Relaxed point defects in InGa3N4 (Cm)

Each is one defect in a periodic cell, named by the atoms that it adds and removes. Nearby atoms may have rearranged, and its site needn't be the most stable one. Unless it was free, the lattice is the bulk crystal's, which may come from another functional.

Pd in place of one In atom (Ga27In8N36Pd, charge +1, atomic moments summing to 1.7 μB), loosely relaxed in r2SCAN:
72
Lattice="0 -9.7984 0 9.4126 0 5.0259 -8.6812 -4.8992 5.0246" pbc="T T T"
N 1.843 -9.795 1.001
N -1.501 -9.797 1.439
N -1.52 -6.536 1.454
N -1.52 -3.261 1.455
Ga -1.34 -11.444 2.533
Ga 4.648 -9.797 2.523
Ga -1.343 -8.151 2.533
Ga 4.675 -6.537 2.525
Ga -1.344 -4.898 2.52
Ga 4.673 -3.259 2.524
Ga -4.6 -11.428 2.915
Ga 1.391 -9.798 2.933
Ga -4.602 -8.172 2.915
Ga 1.428 -6.535 2.917
Ga -4.587 -4.902 2.911
Ga 1.429 -3.267 2.916
N -5.606 -13.071 3.475
N 0.411 -11.44 3.49
N -5.613 -9.801 3.481
N 6.412 -9.799 3.473
N 0.41 -8.159 3.491
N -5.61 -6.53 3.473
N 6.461 -6.543 3.478
N 0.42 -4.901 3.474
N 6.458 -3.259 3.477
N -2.844 -11.421 3.72
N 3.151 -9.797 3.728
N -2.849 -8.169 3.721
N 3.181 -6.54 3.725
N -2.839 -4.897 3.722
N 3.18 -3.256 3.726
In 3.372 -11.429 5.028
In -2.648 -9.794 5.025
In 3.373 -8.164 5.029
In -2.649 -6.529 5.015
In 3.401 -4.898 5
In -2.646 -3.264 5.014
Ga -5.859 -13.055 5.466
Ga 0.167 -11.435 5.492
Ga -5.858 -9.8 5.481
Ga 6.201 -9.801 5.468
Ga 0.166 -8.163 5.492
Ga -5.863 -6.542 5.463
Ga 6.208 -6.538 5.483
Ga 0.18 -4.901 5.473
Ga 6.207 -3.266 5.483
N -6.814 -11.435 6.018
N -0.772 -9.8 6.03
N -6.814 -8.163 6.017
N 5.257 -8.172 6.024
N -0.775 -6.526 6.036
N 5.265 -4.902 6.019
N -0.772 -3.274 6.036
N 5.255 -1.632 6.024
N -4.184 -13.067 6.474
N 1.843 -11.442 6.519
N -4.175 -9.797 6.492
N 1.843 -8.154 6.518
N -4.187 -6.525 6.476
N 1.87 -4.898 6.464
Ga 2.059 -6.499 7.54
Ga 2.066 -3.297 7.538
Ga 2.035 -9.797 7.567
Ga -1.265 -13.095 7.931
Ga -1.229 -9.801 7.939
Ga -1.267 -6.506 7.931
N 0.533 -13.17 8.766
N 0.528 -9.797 8.769
N 0.524 -6.423 8.766
In 0.73 -11.455 10.048
In 0.729 -8.136 10.047
Pd 0.739 -4.892 10.019

Pd in place of one In atom (Ga27In8N36Pd, charge +3), loosely relaxed in r2SCAN:
72
Lattice="0 -9.7984 0 9.4126 0 5.0259 -8.6812 -4.8992 5.0246" pbc="T T T"
In 0.012 -6.504 0.007
In 0.013 -3.272 0.009
N 1.752 -0.018 0.94
N -1.425 -9.811 1.37
N -1.515 -6.532 1.444
N -1.514 -3.273 1.443
Ga 4.654 -9.798 2.506
Ga -1.318 -8.117 2.536
Ga 4.674 -6.532 2.522
Ga -1.334 -4.902 2.526
Ga 4.676 -3.261 2.52
Ga -1.314 -1.692 2.536
Ga -4.588 -11.418 2.902
Ga -4.587 -8.183 2.902
Ga 1.441 -6.53 2.919
Ga -4.567 -4.903 2.908
Ga 1.443 -3.277 2.918
Ga 1.374 -9.801 2.954
N -5.59 -13.068 3.467
N 0.419 -11.448 3.485
N -5.598 -9.801 3.476
N 6.421 -9.794 3.458
N 0.419 -8.155 3.486
N -5.588 -6.534 3.465
N 6.467 -6.539 3.473
N 0.427 -4.902 3.477
N 6.468 -3.252 3.473
N -2.824 -11.411 3.696
N 3.147 -9.797 3.7
N -2.828 -8.178 3.699
N 3.19 -6.536 3.727
N -2.823 -4.897 3.728
N 3.19 -3.258 3.725
In -2.633 -9.794 5.022
In 3.379 -8.163 5.019
In -2.637 -6.536 5.013
In 3.407 -4.898 5.004
In -2.64 -3.257 5.009
In 3.379 -1.633 5.015
Ga -5.856 -13.024 5.439
Ga 6.174 -9.802 5.43
Ga -5.855 -6.585 5.436
Ga 0.175 -11.429 5.494
Ga -5.836 -9.805 5.473
Ga 0.176 -8.163 5.494
Ga 6.21 -6.533 5.474
Ga 0.188 -4.897 5.471
Ga 6.211 -3.273 5.474
N -0.762 -13.066 6.043
N -6.806 -11.432 6.018
N -0.761 -9.796 6.023
N -6.803 -8.178 6.018
N 5.273 -8.18 6.012
N 5.27 -4.903 6.018
N 5.269 -1.626 6.012
N -0.758 -6.523 6.053
N -4.197 -13.072 6.459
N 1.855 -11.44 6.517
N -4.159 -9.796 6.484
N 1.854 -8.144 6.522
N -4.196 -6.522 6.46
N 1.87 -4.893 6.478
Ga 2.102 -6.497 7.528
Ga 2.102 -3.287 7.522
Ga 2.055 -9.792 7.564
Ga -1.279 -13.078 7.92
Ga -1.227 -9.796 7.924
Ga -1.277 -6.506 7.928
N 0.534 -9.788 8.745
N 0.548 -13.167 8.808
N 0.558 -6.386 8.84
Pd 0.719 -14.662 10.03

Pd in place of one In atom (Ga27In8N36Pd, charge -3), loosely relaxed in r2SCAN:
72
Lattice="0 -9.7984 0 9.4126 0 5.0259 -8.6812 -4.8992 5.0246" pbc="T T T"
In 0.01 -3.109 0.016
N 1.869 -6.51 0.998
N 1.903 -3.323 1.029
N 2.019 -9.673 1.16
N -1.513 -9.787 1.452
N -1.519 -6.528 1.476
N -1.542 -3.27 1.472
Ga -1.332 -11.379 2.466
Ga 4.592 -9.781 2.503
Ga -1.337 -8.208 2.487
Ga 4.705 -6.523 2.534
Ga -1.35 -4.894 2.515
Ga 4.625 -3.257 2.501
Ga -4.584 -11.431 2.906
Ga 1.402 -9.771 2.934
Ga -4.581 -8.177 2.892
Ga 1.423 -6.536 2.908
Ga -4.614 -4.896 2.905
Ga 1.416 -3.257 2.914
N 6.359 -9.786 3.44
N -5.56 -6.554 3.426
N -5.605 -13.052 3.465
N 0.41 -11.429 3.507
N -5.608 -9.803 3.466
N 0.405 -8.143 3.516
N 6.462 -6.527 3.489
N 0.412 -4.898 3.479
N 6.376 -3.283 3.462
N -2.835 -11.429 3.724
N -2.842 -8.176 3.718
N 3.187 -6.528 3.721
N -2.86 -4.877 3.71
N 3.162 -3.249 3.742
N 3.161 -9.788 3.784
Pd -8.237 -5.351 4.931
In -2.622 -9.796 5.014
In -2.733 -6.529 4.983
In 3.385 -4.892 5.016
In -2.636 -3.256 5.014
In 3.379 -11.422 5.057
In 3.385 -8.148 5.051
Ga -6.019 -6.473 5.443
Ga -5.865 -13.033 5.484
Ga 0.185 -11.433 5.507
Ga -5.858 -9.805 5.477
Ga 6.296 -9.797 5.455
Ga 0.17 -8.13 5.51
Ga 6.224 -6.533 5.486
Ga 0.157 -4.907 5.482
Ga 6.213 -3.261 5.469
N 5.28 -8.17 6.001
N -0.851 -6.518 5.96
N 5.26 -4.896 6.013
N -0.776 -3.268 6.029
N 5.272 -1.63 6.015
N -0.763 -9.789 6.055
N -4.154 -13.022 6.478
N 1.855 -11.425 6.525
N -4.161 -9.804 6.474
N 1.862 -8.141 6.504
N -4.234 -6.529 6.467
N 1.853 -4.88 6.452
Ga 1.981 -13.1 7.62
Ga 1.996 -9.775 7.59
Ga 1.986 -6.453 7.63
Ga -1.343 -6.513 7.89
Ga -1.189 -13.109 7.98
Ga -1.197 -9.777 7.986
N 0.354 -6.637 8.543
N 0.514 -13.151 8.787
N 0.536 -9.776 8.841
In 0.724 -11.532 10.03

Pd in place of one In atom (Ga27In8N36Pd, charge -2, atomic moments summing to 0.8 μB), loosely relaxed in r2SCAN:
72
Lattice="0 -9.7984 0 9.4126 0 5.0259 -8.6812 -4.8992 5.0246" pbc="T T T"
N 2.009 -9.687 1.138
N -1.518 -9.797 1.46
N -1.517 -6.536 1.471
N -1.531 -3.267 1.467
Ga -1.343 -11.382 2.483
Ga 4.618 -9.781 2.517
Ga -1.341 -8.212 2.49
Ga 4.702 -6.525 2.53
Ga -1.348 -4.899 2.511
Ga 4.647 -3.26 2.51
Ga -4.585 -11.431 2.911
Ga 1.409 -9.772 2.936
Ga -4.59 -8.173 2.901
Ga 1.426 -6.535 2.908
Ga -4.612 -4.895 2.908
Ga 1.412 -3.248 2.908
N -5.602 -13.054 3.469
N 0.411 -11.425 3.5
N -5.612 -9.8 3.469
N 6.379 -9.804 3.453
N 0.409 -8.147 3.508
N -5.589 -6.543 3.451
N 6.466 -6.545 3.486
N 0.418 -4.894 3.469
N 6.403 -3.29 3.467
N -2.84 -11.435 3.731
N -2.848 -8.171 3.721
N 3.188 -6.535 3.719
N -2.855 -4.884 3.708
N 3.163 -3.251 3.726
N 3.168 -9.793 3.775
Pd -8.27 -5.204 4.915
In 3.382 -11.429 5.047
In -2.634 -9.796 5.014
In 3.385 -8.154 5.046
In -2.694 -6.528 4.987
In 3.389 -4.894 5.004
In -2.628 -3.264 5.015
Ga -5.844 -13.03 5.485
Ga 0.184 -11.438 5.5
Ga -5.869 -9.784 5.473
Ga 6.285 -9.803 5.471
Ga 0.171 -8.144 5.501
Ga -5.929 -6.467 5.465
Ga 6.222 -6.54 5.486
Ga 0.17 -4.905 5.474
Ga 6.211 -3.266 5.477
N -6.807 -11.407 6.02
N -0.768 -9.796 6.046
N -6.809 -8.162 6.022
N 5.272 -8.169 6.012
N -0.822 -6.522 5.979
N 5.259 -4.903 6.015
N -0.768 -3.275 6.032
N 5.267 -1.637 6.019
N -4.144 -13.031 6.482
N 1.857 -11.439 6.518
N -4.175 -9.795 6.476
N 1.858 -8.155 6.506
N -4.2 -6.526 6.474
N 1.862 -4.895 6.451
Ga 2.003 -13.108 7.602
Ga 2.006 -9.793 7.579
Ga 1.992 -6.477 7.599
Ga -1.312 -6.525 7.903
Ga -1.196 -13.128 7.974
Ga -1.203 -9.803 7.973
N 0.395 -6.595 8.607
N 0.529 -13.179 8.775
N 0.536 -9.815 8.819
In 0.728 -11.552 10.036
In 0.715 -8.07 10.036

Pd in place of one In atom (Ga27In8N36Pd, atomic moments summing to 2.5 μB), loosely relaxed in r2SCAN:
72
Lattice="0 -9.7984 0 9.4126 0 5.0259 -8.6812 -4.8992 5.0246" pbc="T T T"
Pd 0.011 -9.792 0.035
N -1.529 -9.797 1.464
N -1.526 -6.529 1.461
N -1.525 -3.266 1.46
Ga -1.349 -11.436 2.524
Ga 4.663 -9.797 2.522
Ga -1.351 -8.157 2.525
Ga 4.675 -6.535 2.526
Ga -1.351 -4.897 2.523
Ga 4.676 -3.261 2.526
Ga -4.605 -11.43 2.912
Ga 1.408 -9.801 2.912
Ga -4.607 -8.17 2.911
Ga 1.428 -6.536 2.913
Ga -4.6 -4.901 2.914
Ga 1.429 -3.269 2.913
N -5.611 -13.067 3.472
N 0.414 -11.438 3.479
N -5.617 -9.801 3.476
N 6.425 -9.799 3.47
N 0.412 -8.164 3.479
N -5.614 -6.534 3.469
N 6.451 -6.537 3.477
N 0.418 -4.902 3.474
N 6.451 -3.263 3.477
N -2.852 -11.426 3.723
N 3.165 -9.798 3.724
N -2.855 -8.166 3.724
N 3.179 -6.534 3.726
N -2.848 -4.898 3.725
N 3.18 -3.261 3.726
In 3.375 -11.428 5.023
In -2.648 -9.795 5.021
In 3.375 -8.165 5.023
In -2.649 -6.531 5.017
In 3.39 -4.897 5.012
In -2.648 -3.263 5.016
Ga -5.863 -13.064 5.468
Ga 0.173 -11.434 5.484
Ga -5.858 -9.802 5.479
Ga 6.21 -9.8 5.465
Ga 0.172 -8.164 5.485
Ga -5.863 -6.54 5.467
Ga 6.208 -6.536 5.481
Ga 0.178 -4.9 5.477
Ga 6.208 -3.267 5.481
N -6.807 -11.434 6.021
N -0.774 -9.8 6.027
N -6.806 -8.17 6.02
N 5.255 -8.17 6.02
N -0.775 -6.53 6.027
N -6.796 -4.904 6.023
N 5.26 -4.901 6.022
N -0.775 -3.27 6.026
N 5.256 -1.633 6.02
N -4.179 -13.064 6.478
N 1.851 -11.435 6.499
N -4.175 -9.797 6.488
N 1.85 -8.158 6.499
N -4.18 -6.531 6.479
N 1.864 -4.895 6.472
Ga 2.022 -9.796 7.562
Ga 2.032 -6.508 7.554
Ga 2.033 -3.283 7.557
Ga -1.232 -13.083 7.944
Ga -1.222 -9.799 7.945
Ga -1.232 -6.515 7.944
N 0.526 -13.093 8.756
N 0.528 -9.795 8.77
N 0.526 -6.493 8.757
In 0.731 -11.454 10.048
In 0.731 -8.133 10.047

Pd in place of one In atom (Ga27In8N36Pd, charge +2, atomic moments summing to 0.8 μB), loosely relaxed in r2SCAN:
72
Lattice="0 -9.7984 0 9.4126 0 5.0259 -8.6812 -4.8992 5.0246" pbc="T T T"
N 1.765 -9.795 1.012
N -1.41 -9.798 1.406
N -1.511 -6.533 1.445
N -1.511 -3.264 1.444
Ga 4.648 -9.796 2.517
Ga -1.315 -8.124 2.54
Ga 4.673 -6.533 2.521
Ga -1.334 -4.898 2.517
Ga 4.672 -3.258 2.519
Ga -1.31 -1.675 2.54
Ga -4.591 -11.42 2.911
Ga -4.592 -8.177 2.91
Ga 1.436 -6.528 2.919
Ga -4.577 -4.901 2.907
Ga 1.438 -3.271 2.919
Ga 1.385 -9.795 2.972
N -5.602 -13.07 3.473
N 0.422 -11.445 3.499
N -5.605 -9.8 3.478
N 6.415 -9.798 3.462
N 0.42 -8.15 3.5
N -5.604 -6.528 3.472
N 6.464 -6.544 3.472
N 0.426 -4.899 3.473
N 6.462 -3.255 3.47
N -2.827 -11.409 3.7
N 3.155 -9.795 3.727
N -2.831 -8.177 3.703
N 3.188 -6.54 3.725
N -2.83 -4.895 3.716
N 3.188 -3.253 3.726
In 3.384 -11.43 5.026
In -2.639 -9.793 5.025
In 3.385 -8.16 5.028
In -2.65 -6.531 5.005
In 3.408 -4.896 4.995
In -2.648 -3.259 5.002
Ga 6.202 -9.8 5.444
Ga -5.866 -13.034 5.457
Ga 0.17 -11.435 5.497
Ga -5.852 -9.799 5.475
Ga 0.17 -8.16 5.497
Ga -5.869 -6.558 5.455
Ga 6.215 -6.535 5.478
Ga 0.181 -4.899 5.466
Ga 6.214 -3.268 5.477
N -6.815 -11.429 6.017
N 5.275 -11.423 6.021
N -0.765 -9.798 6.026
N -6.814 -8.166 6.016
N 5.278 -8.178 6.021
N -0.776 -6.523 6.033
N 5.27 -4.902 6.017
N -0.774 -3.273 6.032
N -4.196 -13.071 6.461
N 1.85 -11.445 6.521
N -4.17 -9.795 6.484
N 1.851 -8.15 6.52
N -4.198 -6.518 6.465
N 1.871 -4.897 6.461
Ga 2.078 -6.496 7.526
Ga 2.083 -3.298 7.524
Ga 2.045 -9.795 7.567
Ga -1.275 -13.09 7.916
Ga -1.229 -9.799 7.93
Ga -1.276 -6.507 7.916
N 0.529 -13.188 8.775
N 0.53 -9.794 8.756
N 0.525 -6.399 8.776
Pd 0.736 -14.684 10.032
In 0.735 -11.44 10.04
In 0.735 -8.145 10.04

Ca in place of one In atom (CaGa27In8N36, charge -1), loosely relaxed in r2SCAN:
72
Lattice="0 -9.7984 0 9.4126 0 5.0259 -8.6812 -4.8992 5.0246" pbc="T T T"
N -1.524 -6.531 1.468
N -1.524 -3.264 1.468
N -1.619 -9.796 1.56
Ga -1.378 -11.42 2.542
Ga 4.682 -9.796 2.533
Ga -1.377 -8.173 2.543
Ga 4.678 -6.525 2.528
Ga -1.357 -4.898 2.524
Ga 4.677 -3.27 2.529
Ga -4.612 -11.438 2.919
Ga 1.444 -9.799 2.907
Ga -4.613 -8.163 2.919
Ga 1.421 -6.537 2.91
Ga -4.618 -4.902 2.914
Ga 1.421 -3.264 2.91
N -5.621 -13.067 3.474
N 0.414 -11.433 3.475
N -5.622 -9.801 3.475
N 6.455 -9.8 3.485
N 0.413 -8.167 3.476
N -5.622 -6.535 3.475
N 6.437 -6.524 3.48
N 0.415 -4.902 3.47
N 6.437 -3.279 3.479
N 3.194 -9.796 3.74
N 3.174 -6.528 3.721
N -2.862 -4.898 3.718
N 3.173 -3.267 3.721
N -2.874 -11.443 3.753
N -2.875 -8.149 3.753
In -2.651 -9.795 5.019
Ca 9.402 -9.795 5.024
In 3.391 -8.16 5.013
In -2.651 -6.519 5.022
In 3.386 -4.897 5.015
In -2.65 -3.275 5.022
In 3.392 -1.633 5.012
Ga -5.845 -13.079 5.492
Ga 0.18 -11.433 5.475
Ga -5.861 -9.8 5.48
Ga 6.208 -9.801 5.505
Ga 0.179 -8.167 5.475
Ga -5.846 -6.521 5.493
Ga 6.21 -6.535 5.483
Ga 0.18 -4.901 5.475
Ga 6.211 -3.269 5.483
N -6.802 -11.434 6.022
N -0.775 -9.8 6.025
N -6.802 -8.167 6.022
N 5.248 -8.156 6.029
N -0.775 -6.532 6.001
N 5.257 -4.902 6.023
N -0.775 -3.27 6.001
N 5.25 -1.647 6.028
N -6.698 -4.9 6.077
N -4.154 -13.055 6.498
N 1.868 -11.416 6.462
N -4.178 -9.796 6.485
N 1.866 -8.176 6.463
N -4.154 -6.539 6.499
N 1.864 -4.897 6.474
Ga 2.014 -13.049 7.54
Ga 2.019 -9.797 7.548
Ga 2.013 -6.543 7.541
Ga -1.218 -13.054 7.929
Ga -1.217 -9.801 7.948
Ga -1.22 -6.547 7.93
N 0.515 -12.975 8.674
N 0.513 -6.614 8.675
N 0.532 -9.796 8.761
In 0.732 -11.444 10.038
In 0.731 -8.146 10.037

Ca in place of one In atom (CaGa27In8N36, charge +1), loosely relaxed in r2SCAN:
72
Lattice="0 -9.7984 0 9.4126 0 5.0259 -8.6812 -4.8992 5.0246" pbc="T T T"
Ca 0.08 -9.828 0.511
N 2.152 -9.799 1.198
N -1.498 -6.582 1.431
N -1.492 -3.208 1.426
N -1.77 -9.793 1.652
Ga -1.306 -4.895 2.466
Ga -1.431 -11.419 2.602
Ga 4.565 -9.797 2.563
Ga -1.427 -8.172 2.601
Ga -4.621 -11.457 2.941
Ga -4.621 -8.144 2.94
Ga 1.423 -6.559 2.89
Ga -4.584 -4.901 2.866
Ga 1.422 -3.242 2.889
Ga 1.486 -9.799 3.036
N 0.441 -4.901 3.41
N 0.398 -11.43 3.489
N -5.615 -9.801 3.48
N 6.309 -9.8 3.514
N 0.4 -8.17 3.491
N -5.624 -6.497 3.476
N -5.625 -3.306 3.474
N -2.818 -4.894 3.639
N 3.193 -6.583 3.669
N 3.191 -3.211 3.668
N -2.906 -11.469 3.805
N -2.906 -8.126 3.802
N 3.175 -9.798 3.901
In 3.496 -4.896 4.86
In -2.676 -9.796 5.029
In -2.634 -6.472 5.012
In -2.633 -3.32 5.019
In 3.336 -8.107 5.099
In 3.34 -1.688 5.099
Ga 0.227 -4.904 5.413
Ga -5.791 -13.093 5.489
Ga 0.143 -11.45 5.498
Ga -5.859 -9.802 5.47
Ga 6.122 -9.798 5.528
Ga 0.142 -8.154 5.499
Ga 6.216 -6.559 5.475
Ga -5.788 -6.507 5.491
Ga 6.219 -3.241 5.475
N -6.814 -11.472 5.976
N -0.785 -9.802 6.024
N -6.814 -8.129 5.974
N -0.765 -6.502 5.999
N 5.306 -4.9 5.975
N -0.762 -3.306 6.002
N 5.213 -8.128 6.054
N 5.218 -1.672 6.055
N 1.981 -4.901 6.269
N -4.123 -13.074 6.496
N -4.184 -9.798 6.522
N -4.118 -6.521 6.495
N 1.787 -11.487 6.594
N 1.786 -8.115 6.599
Ga -3.958 -11.466 7.537
Ga -3.956 -8.129 7.537
Ga 2.067 -6.39 7.495
Ga 2.069 -3.41 7.492
Ga 2.042 -9.802 7.575
Ga -1.287 -13.209 7.896
Ga -1.219 -9.804 7.929
Ga -1.291 -6.394 7.892
N 0.498 -13.917 8.491
N -2.145 -11.483 8.502
N -2.145 -8.123 8.504
N 0.49 -5.679 8.479
N 0.531 -9.808 8.778
In 0.732 -11.504 10.007
In 0.734 -8.109 9.999

Ca in place of one In atom (CaGa27In8N36, atomic moments summing to 0.8 μB), loosely relaxed in r2SCAN:
72
Lattice="0 -9.7984 0 9.4126 0 5.0259 -8.6812 -4.8992 5.0246" pbc="T T T"
In 0.009 -6.515 0.02
In 0.006 -3.249 0.013
N -1.527 -6.536 1.47
N -1.525 -3.271 1.471
N -1.606 -9.805 1.559
Ga -1.364 -11.434 2.547
Ga 4.682 -9.801 2.533
Ga -1.37 -8.175 2.55
Ga 4.674 -6.527 2.53
Ga -1.357 -4.902 2.534
Ga 4.676 -3.272 2.53
Ga -4.608 -11.435 2.92
Ga 1.435 -9.801 2.901
Ga -4.613 -8.166 2.92
Ga 1.423 -6.539 2.918
Ga -4.614 -4.906 2.915
Ga 1.425 -3.269 2.916
N -5.617 -13.067 3.475
N 0.419 -11.436 3.476
N -5.621 -9.803 3.478
N 6.469 -9.797 3.489
N 0.415 -8.169 3.476
N -5.621 -6.537 3.476
N 6.438 -6.521 3.482
N 0.416 -4.904 3.474
N 6.438 -3.277 3.482
N -2.868 -11.44 3.747
N 3.189 -9.798 3.734
N -2.873 -8.156 3.748
N 3.174 -6.529 3.725
N -2.862 -4.901 3.722
N 3.177 -3.271 3.727
In -2.652 -9.798 5.02
In 3.389 -8.165 5.012
In -2.654 -6.525 5.021
In 3.386 -4.901 5.019
In -2.656 -3.275 5.018
In 3.394 -1.634 5.008
Ga -5.849 -13.084 5.494
Ga 0.176 -11.429 5.469
Ga -5.853 -9.8 5.482
Ga 6.204 -9.801 5.511
Ga 0.176 -8.169 5.473
Ga -5.85 -6.521 5.493
Ga 6.205 -6.536 5.488
Ga 0.176 -4.903 5.474
Ga 6.209 -3.272 5.487
N -6.797 -11.434 6.028
N -0.775 -9.8 6.024
N -6.798 -8.169 6.027
N 5.249 -8.16 6.029
N -0.776 -6.534 6.004
N 5.256 -4.903 6.026
N -0.776 -3.267 5.999
N 5.25 -1.646 6.027
N -6.732 -4.902 6.059
N -4.156 -13.059 6.5
N 1.865 -11.413 6.463
N -4.174 -9.799 6.488
N 1.863 -8.179 6.466
N -4.157 -6.539 6.5
N 1.858 -4.9 6.484
Ga 2.052 -13.048 7.521
Ga 2.031 -9.796 7.547
Ga 2.029 -6.549 7.541
Ga -1.246 -13.044 7.909
Ga -1.229 -9.797 7.938
Ga -1.228 -6.553 7.921
N 0.517 -12.905 8.64
N 0.516 -6.63 8.678
N 0.529 -9.79 8.754
Ca 0.693 -14.659 10.013

Ni in place of one Ga atom (Ga26In9N36Ni, charge -1, atomic moments summing to 1.8 μB), loosely relaxed in r2SCAN:
72
Lattice="0 -9.7984 0 9.4126 0 5.0259 -8.6812 -4.8992 5.0246" pbc="T T T"
In 0.002 -6.527 0.008
In 0.001 -3.266 0.006
N -1.525 -9.798 1.466
N -1.543 -6.54 1.452
N -1.541 -3.257 1.453
Ga -1.358 -11.432 2.532
Ga 4.682 -9.797 2.533
Ga -1.358 -8.163 2.531
Ga 4.676 -6.53 2.531
Ga -1.354 -4.899 2.512
Ga 4.675 -3.265 2.532
Ga -4.602 -11.439 2.925
Ga 1.426 -9.802 2.917
Ga -4.601 -8.163 2.923
Ga 1.418 -6.526 2.898
Ga -4.609 -4.901 2.915
Ga 1.417 -3.28 2.898
N 0.413 -4.905 3.354
N -5.611 -13.064 3.482
N 0.416 -11.435 3.475
N -5.612 -9.801 3.476
N 6.447 -9.8 3.488
N 0.416 -8.169 3.474
N -5.609 -6.539 3.481
N 6.439 -6.53 3.484
N 6.44 -3.271 3.483
N -2.852 -11.433 3.737
N 3.179 -9.798 3.731
N -2.851 -8.16 3.736
N 3.171 -6.528 3.724
N -2.857 -4.896 3.718
N 3.171 -3.268 3.725
In -2.638 -9.796 5.025
In 3.375 -8.16 5.022
In -2.607 -6.517 5.031
In -8.677 -4.896 5.021
In 3.33 -4.898 5.043
In -2.607 -3.276 5.032
In 3.375 -1.637 5.022
Ni 0.216 -4.898 5.422
Ga -5.84 -13.071 5.476
Ga 0.17 -11.451 5.494
Ga -5.851 -9.801 5.478
Ga 6.207 -9.801 5.482
Ga 0.171 -8.149 5.492
Ga -5.84 -6.531 5.476
Ga 6.193 -6.533 5.476
Ga 6.194 -3.269 5.476
N -0.769 -13.055 6.05
N -6.79 -11.443 6.005
N 5.251 -11.431 6.028
N -0.769 -9.8 6.03
N -6.791 -8.16 6.005
N 5.251 -8.171 6.027
N -0.767 -6.544 6.045
N -6.799 -4.902 6.025
N 5.24 -4.901 6.018
N -4.165 -13.065 6.488
N 1.86 -11.428 6.496
N -4.172 -9.797 6.486
N 1.861 -8.165 6.496
N -4.165 -6.53 6.487
N 1.861 -4.896 6.544
Ga 2.017 -13.071 7.563
Ga 2.026 -9.797 7.556
Ga 2.018 -6.521 7.562
Ga -1.216 -13.068 7.933
Ga -1.227 -9.8 7.944
Ga -1.214 -6.53 7.93
N 0.525 -13.054 8.773
N 0.528 -9.797 8.758
N 0.526 -6.537 8.772

Ni in place of one Ga atom (Ga26In9N36Ni, charge +1, atomic moments summing to 1.8 μB), loosely relaxed in r2SCAN:
72
Lattice="0 -9.7984 0 9.4126 0 5.0259 -8.6812 -4.8992 5.0246" pbc="T T T"
In -0.001 -6.531 0
N 1.878 -6.537 1.002
N -1.529 -9.804 1.468
N -1.525 -6.533 1.467
N -1.523 -3.271 1.467
Ga -1.354 -11.442 2.532
Ni 4.674 -9.796 2.511
Ga -1.358 -8.163 2.531
Ga -1.357 -4.902 2.537
Ga 4.684 -3.282 2.541
Ga 4.675 -6.519 2.555
Ga -4.61 -11.433 2.917
Ga 1.401 -9.796 2.874
Ga -4.61 -8.171 2.917
Ga 1.422 -6.529 2.917
Ga -4.608 -4.905 2.919
Ga 1.426 -3.275 2.913
N -5.614 -13.067 3.482
N 0.428 -11.43 3.476
N -5.615 -9.804 3.477
N 6.433 -9.809 3.46
N 0.423 -8.172 3.474
N -5.616 -6.537 3.481
N 6.443 -6.533 3.481
N 0.414 -4.9 3.48
N 6.446 -3.279 3.479
N 3.221 -9.784 3.634
N -2.859 -11.446 3.745
N -2.859 -8.166 3.735
N 3.171 -6.521 3.735
N -2.861 -4.903 3.741
N 3.179 -3.266 3.724
In -2.641 -9.799 5.023
In 3.396 -8.16 5.004
In -2.652 -6.535 5.031
In 3.382 -4.892 5.034
In -2.658 -3.281 5.039
In 3.406 -1.628 4.992
Ga -5.883 -13.077 5.479
Ga 0.178 -11.431 5.476
Ga -5.858 -9.804 5.476
Ga 6.203 -9.799 5.486
Ga 0.179 -8.175 5.476
Ga -5.872 -6.531 5.479
Ga 6.208 -6.533 5.486
Ga 0.172 -4.905 5.483
Ga 6.212 -3.274 5.483
N -0.769 -9.804 6.025
N -6.803 -8.169 6.023
N 5.255 -8.169 6.023
N -0.775 -6.544 6.017
N -6.834 -4.905 5.999
N 5.257 -4.902 6.03
N -0.779 -3.266 6.019
N 5.257 -1.637 6.021
N -4.199 -13.097 6.544
N 1.876 -11.424 6.459
N -4.173 -9.807 6.483
N 1.869 -8.175 6.47
N -4.183 -6.511 6.525
N 1.853 -4.899 6.49
Ga 2.031 -13.064 7.548
Ga 2.028 -6.536 7.548
Ga 2.034 -9.8 7.552
Ga -1.233 -13.057 7.933
Ga -1.218 -9.805 7.941
Ga -1.233 -6.55 7.93
N 0.522 -13.053 8.738
N 0.535 -9.802 8.747
N 0.521 -6.544 8.74
In 0.731 -8.169 10.046
In 0.707 -4.902 10.021
